Relaxed structures from a DFT study of SiH3 adsorbed on Rh(111) precovered with 6.0 Cl per nm²

They can include metastable forms and reference structures, such as a clean host or a free molecule. Learned potentials proposed many of the starting structures, and made any amorphous part.

A slab (Cl6H3Rh64Si), relaxed in rev-vdW-DF2 with the first 32 atoms held:
74
Lattice="10.7803 0 0 -5.3901 9.336 0 0 0 22.5" pbc="T T F"
Rh 0 1.556 6
Rh 2.695 1.556 6
Rh 5.39 1.556 6
Rh 8.085 1.556 6
Rh -1.347 3.89 6
Rh 1.347 3.89 6
Rh 4.043 3.89 6
Rh 6.738 3.89 6
Rh -2.695 6.224 6
Rh 0 6.224 6
Rh 2.695 6.224 6
Rh 5.39 6.224 6
Rh -4.043 8.558 6
Rh -1.348 8.558 6
Rh 1.348 8.558 6
Rh 4.043 8.558 6
Rh 1.347 0.778 8.2
Rh 4.043 0.778 8.2
Rh 6.738 0.778 8.2
Rh 9.433 0.778 8.2
Rh 0 3.112 8.2
Rh 2.695 3.112 8.2
Rh 5.39 3.112 8.2
Rh 8.085 3.112 8.2
Rh -1.347 5.446 8.2
Rh 1.347 5.446 8.2
Rh 4.043 5.446 8.2
Rh 6.738 5.446 8.2
Rh -2.695 7.78 8.2
Rh 0 7.78 8.2
Rh 2.695 7.78 8.2
Rh 5.39 7.78 8.2
Rh 0 -0.001 10.366
Rh 2.697 0.002 10.376
Rh 5.383 0.02 10.367
Rh 1.336 2.34 10.398
Rh 4.018 2.336 10.374
Rh 6.74 2.337 10.359
Rh -1.34 2.352 10.368
Rh 0.005 4.691 10.39
Rh 2.719 4.653 10.393
Rh 5.377 4.689 10.375
Rh 8.065 4.672 10.374
Rh -4.048 7.009 10.417
Rh -1.354 7.002 10.358
Rh 1.342 6.991 10.358
Rh 4.044 7.009 10.405
Rh 2.682 9.322 10.369
Rh 5.396 1.543 12.518
Rh -0.019 1.578 12.53
Rh 8.069 1.557 12.516
Rh 6.746 3.885 12.514
Rh -0.012 6.237 12.524
Rh -1.356 8.576 12.521
Rh 1.338 8.586 12.53
Rh 4.037 8.555 12.547
Rh 2.685 1.541 12.557
Rh -1.383 3.899 12.561
Rh -2.719 6.208 12.564
Rh 2.684 6.296 12.605
Rh 5.39 6.261 12.594
Rh -4.009 8.552 12.569
Rh 1.269 3.867 12.654
Rh 4.05 3.88 12.658
H 0.836 3.66 14.181
H 2.588 6.61 14.198
Si 2.63 4.726 14.273
Cl 9.309 0.796 14.417
Cl 0.003 7.935 14.434
Cl 5.511 2.951 14.453
Cl 2.054 0.438 14.566
Cl -2.023 5.025 14.553
Cl 5.463 6.512 14.888
H 2.708 4.651 15.757

A slab (Cl6H3Rh64Si), relaxed in rev-vdW-DF2 with the first 32 atoms held:
74
Lattice="10.7803 0 0 -5.3901 9.336 0 0 0 22.5" pbc="T T F"
Rh 0 1.556 6
Rh 2.695 1.556 6
Rh 5.39 1.556 6
Rh 8.085 1.556 6
Rh -1.347 3.89 6
Rh 1.347 3.89 6
Rh 4.043 3.89 6
Rh 6.738 3.89 6
Rh -2.695 6.224 6
Rh 0 6.224 6
Rh 2.695 6.224 6
Rh 5.39 6.224 6
Rh -4.043 8.558 6
Rh -1.348 8.558 6
Rh 1.348 8.558 6
Rh 4.043 8.558 6
Rh 1.347 0.778 8.2
Rh 4.043 0.778 8.2
Rh 6.738 0.778 8.2
Rh 9.433 0.778 8.2
Rh 0 3.112 8.2
Rh 2.695 3.112 8.2
Rh 5.39 3.112 8.2
Rh 8.085 3.112 8.2
Rh -1.347 5.446 8.2
Rh 1.347 5.446 8.2
Rh 4.043 5.446 8.2
Rh 6.738 5.446 8.2
Rh -2.695 7.78 8.2
Rh 0 7.78 8.2
Rh 2.695 7.78 8.2
Rh 5.39 7.78 8.2
Rh 2.698 0.001 10.379
Rh 5.384 0.016 10.369
Rh 1.339 2.334 10.393
Rh 4.021 2.336 10.374
Rh 6.74 2.336 10.358
Rh -1.339 2.35 10.369
Rh 0.008 4.68 10.365
Rh 2.72 4.654 10.394
Rh 5.377 4.692 10.373
Rh 8.061 4.671 10.372
Rh -4.047 7.011 10.413
Rh -1.352 7.006 10.358
Rh 1.332 6.986 10.384
Rh 4.038 7.008 10.411
Rh 2.681 9.32 10.369
Rh 5.387 9.332 10.365
Rh -0.016 1.575 12.529
Rh 5.402 1.552 12.509
Rh 8.076 1.569 12.515
Rh -1.375 3.884 12.538
Rh 6.751 3.894 12.52
Rh -2.729 6.232 12.542
Rh -0.019 6.223 12.525
Rh -1.33 8.579 12.547
Rh 4.03 8.558 12.547
Rh 2.688 1.545 12.553
Rh 1.283 3.86 12.636
Rh 2.672 6.307 12.627
Rh 5.395 6.263 12.589
Rh -4.005 8.556 12.571
Rh 1.323 8.586 12.551
Rh 4.054 3.886 12.658
H 0.955 3.66 14.2
H 2.542 6.675 14.197
Si 2.633 4.729 14.272
Cl 9.294 0.796 14.42
Cl 5.562 3.02 14.446
Cl -1.502 5.373 14.432
Cl 1.994 0.487 14.562
Cl 0.049 8.547 14.558
Cl 5.563 6.526 14.874
H 2.723 4.667 15.756

A slab (Cl6H3Rh64Si), relaxed in rev-vdW-DF2 with the first 32 atoms held:
74
Lattice="10.7803 0 0 -5.3901 9.336 0 0 0 22.5" pbc="T T F"
Rh 0 1.556 6
Rh 2.695 1.556 6
Rh 5.39 1.556 6
Rh 8.085 1.556 6
Rh -1.347 3.89 6
Rh 1.347 3.89 6
Rh 4.043 3.89 6
Rh 6.738 3.89 6
Rh -2.695 6.224 6
Rh 0 6.224 6
Rh 2.695 6.224 6
Rh 5.39 6.224 6
Rh -4.043 8.558 6
Rh -1.348 8.558 6
Rh 1.348 8.558 6
Rh 4.043 8.558 6
Rh 1.347 0.778 8.2
Rh 4.043 0.778 8.2
Rh 6.738 0.778 8.2
Rh 9.433 0.778 8.2
Rh 0 3.112 8.2
Rh 2.695 3.112 8.2
Rh 5.39 3.112 8.2
Rh 8.085 3.112 8.2
Rh -1.347 5.446 8.2
Rh 1.347 5.446 8.2
Rh 4.043 5.446 8.2
Rh 6.738 5.446 8.2
Rh -2.695 7.78 8.2
Rh 0 7.78 8.2
Rh 2.695 7.78 8.2
Rh 5.39 7.78 8.2
Rh 8.08 -0.001 10.358
Rh -1.342 2.325 10.403
Rh 1.348 2.342 10.366
Rh 4.028 2.321 10.401
Rh 6.732 2.355 10.37
Rh -2.688 4.659 10.368
Rh 0.003 4.678 10.403
Rh 2.689 4.696 10.391
Rh 5.372 4.663 10.365
Rh -1.357 6.986 10.373
Rh 1.349 7 10.399
Rh 4.053 6.985 10.374
Rh 6.732 7.007 10.368
Rh -2.689 9.334 10.371
Rh -0.004 9.334 10.358
Rh 5.375 9.333 10.374
Rh 2.718 1.523 12.545
Rh 5.374 1.551 12.539
Rh 8.096 1.577 12.543
Rh 6.739 3.885 12.534
Rh -2.697 6.221 12.519
Rh 5.391 6.225 12.517
Rh -4.044 8.54 12.522
Rh 1.337 8.568 12.506
Rh 4.05 8.555 12.536
Rh -0.031 1.536 12.551
Rh 4.09 3.828 12.647
Rh -1.344 3.859 12.589
Rh 1.288 3.863 12.588
Rh -0.037 6.223 12.578
Rh -1.355 8.531 12.556
Rh 2.701 6.275 12.71
H 4.325 3.477 14.201
H 1.113 3.631 14.202
Si 2.667 4.571 14.276
Cl 1.357 0.667 14.423
Cl 6.689 0.913 14.419
Cl 6.701 5.496 14.413
Cl -0.722 7.371 14.559
Cl 3.437 7.612 14.63
Cl -1.42 3.47 14.861
H 2.7 4.676 15.76

A slab (Cl6H3Rh64Si), relaxed in rev-vdW-DF2 with the first 32 atoms held:
74
Lattice="10.7803 0 0 -5.3901 9.336 0 0 0 22.5" pbc="T T F"
Rh 0 1.556 6
Rh 2.695 1.556 6
Rh 5.39 1.556 6
Rh 8.085 1.556 6
Rh -1.347 3.89 6
Rh 1.347 3.89 6
Rh 4.043 3.89 6
Rh 6.738 3.89 6
Rh -2.695 6.224 6
Rh 0 6.224 6
Rh 2.695 6.224 6
Rh 5.39 6.224 6
Rh -4.043 8.558 6
Rh -1.348 8.558 6
Rh 1.348 8.558 6
Rh 4.043 8.558 6
Rh 1.347 0.778 8.2
Rh 4.043 0.778 8.2
Rh 6.738 0.778 8.2
Rh 9.433 0.778 8.2
Rh 0 3.112 8.2
Rh 2.695 3.112 8.2
Rh 5.39 3.112 8.2
Rh 8.085 3.112 8.2
Rh -1.347 5.446 8.2
Rh 1.347 5.446 8.2
Rh 4.043 5.446 8.2
Rh 6.738 5.446 8.2
Rh -2.695 7.78 8.2
Rh 0 7.78 8.2
Rh 2.695 7.78 8.2
Rh 5.39 7.78 8.2
Rh 2.709 -0.001 10.371
Rh 5.396 0.001 10.396
Rh 8.072 0.01 10.37
Rh -1.336 2.329 10.364
Rh 1.358 2.344 10.37
Rh 4.025 2.326 10.403
Rh 6.721 2.345 10.397
Rh -0.002 4.675 10.412
Rh 2.684 4.702 10.389
Rh 5.378 4.656 10.366
Rh 8.086 4.659 10.36
Rh -1.358 6.99 10.373
Rh 1.335 6.997 10.366
Rh 4.051 6.986 10.371
Rh 6.728 7.01 10.37
Rh 5.377 9.331 10.367
Rh -0.004 1.534 12.52
Rh 2.716 1.525 12.545
Rh 6.722 3.882 12.53
Rh -2.703 6.226 12.522
Rh 5.385 6.236 12.531
Rh -4.05 8.539 12.525
Rh 1.345 8.597 12.52
Rh 4.056 8.571 12.518
Rh 5.392 1.543 12.604
Rh 8.098 1.572 12.552
Rh 4.082 3.839 12.616
Rh -1.345 3.867 12.558
Rh 1.278 3.86 12.626
Rh -0.047 6.214 12.573
Rh -1.342 8.53 12.557
Rh 2.691 6.249 12.653
H 4.244 3.63 14.227
H 1.052 3.654 14.224
Si 2.682 4.608 14.271
Cl 1.398 0.647 14.433
Cl 6.678 5.508 14.427
Cl 2.773 7.988 14.449
Cl 8.837 2.677 14.551
Cl -0.779 7.302 14.559
Cl 5.422 1.395 14.896
H 2.677 4.768 15.752
